Relaxed structures from a DFT study of the aqueous cleavage of the Ge-Sn bond of GeH3-SnH3 (a cluster model of GeSn) by F⁻; 3 further explicit waters

They can include metastable forms and fragments. Learned potentials proposed many of the starting structures.

The reactants' complex (1 F, 1 Ge, 12 H, 3 O and 1 Sn atoms, charge -1, singlet), relaxed in B3LYP-D4 in a continuum of water:
18
pbc="F F F"
Ge 1.438 0.525 1.091
Sn 0.668 -1.92 1.583
F -1.547 0.766 -1.662
O -0.072 -1.231 -2.412
O -2.466 0.171 0.685
O -0.023 2.856 -1.76
H 2.61 0.914 2.017
H 1.909 0.681 -0.369
H 0.288 1.522 1.337
H 2.013 -2.908 1.995
H -0.1 -2.642 0.225
H -0.439 -1.967 2.895
H -0.643 -0.466 -2.119
H 0.049 -1.76 -1.609
H -1.756 0.399 1.302
H -2.101 0.409 -0.214
H -0.606 2.046 -1.712
H 0.776 2.605 -1.274

The products' complex (1 F, 1 Ge, 12 H, 3 O and 1 Sn atoms, charge -1, singlet), relaxed in B3LYP-D4 in a continuum of water:
18
pbc="F F F"
Ge -0.054 -1.87 0.15
Sn -0.351 2.403 0.191
F -1.327 -2.245 -1.501
O 3.024 0.372 1.106
O -2.27 -0.082 -2.597
O 1.193 -1.508 1.606
H -1.046 -0.749 0.496
H -0.401 -3.305 0.578
H 1.035 -1.639 -0.902
H -0.083 4.096 0.143
H -1.917 2.072 -0.421
H -0.237 1.854 1.806
H 2.595 0.975 0.482
H 0.819 1.617 -0.779
H -1.907 -0.905 -2.167
H -2.123 0.619 -1.944
H 0.726 -1.394 2.448
H 2.324 -0.312 1.306

An intermediate (1 F, 1 Ge, 12 H, 3 O and 1 Sn atoms, charge -1, singlet), relaxed in B3LYP-D4 in a continuum of water:
18
pbc="F F F"
Ge -1.975 -0.908 -0.937
Sn 2.4 -0.245 -1.069
F -3.06 -0.638 -2.438
O -0.629 1.1 2.265
O 0.861 2.615 0.521
O -0.633 -1.303 0.997
H -1.48 -2.308 -1.3
H -1.031 0.274 -1.156
H -3.068 -0.775 0.123
H 3.992 -1.039 -1.34
H 1.857 -1.606 -0.003
H 1.684 -1.038 -2.515
H -0.162 1.11 3.114
H -0.6 -0.452 1.509
H 0.285 3.038 -0.136
H -0.092 1.68 1.668
H 0.287 -1.444 0.687
H 1.363 1.939 0.008

A reactant or product on its own (1 Ge, 6 H and 1 Sn atoms, singlet), relaxed in B3LYP-D4 in a continuum of water:
8
pbc="F F F"
Ge -0.164 -1.088 -0.749
Sn 0.156 1.044 0.721
H -1.612 -1.182 -1.276
H 0.789 -1.053 -1.963
H 0.135 -2.367 0.061
H -0.197 2.469 -0.172
H 1.773 1.162 1.289
H -0.88 1.014 2.09

A reactant or product on its own (4 H and 1 Sn atoms, singlet), relaxed in B3LYP-D4 in a continuum of water:
5
pbc="F F F"
Sn 0.001 0 -0.002
H 1.151 -0.008 -1.271
H -1.458 -0.715 -0.543
H -0.306 1.612 0.488
H 0.612 -0.889 1.328
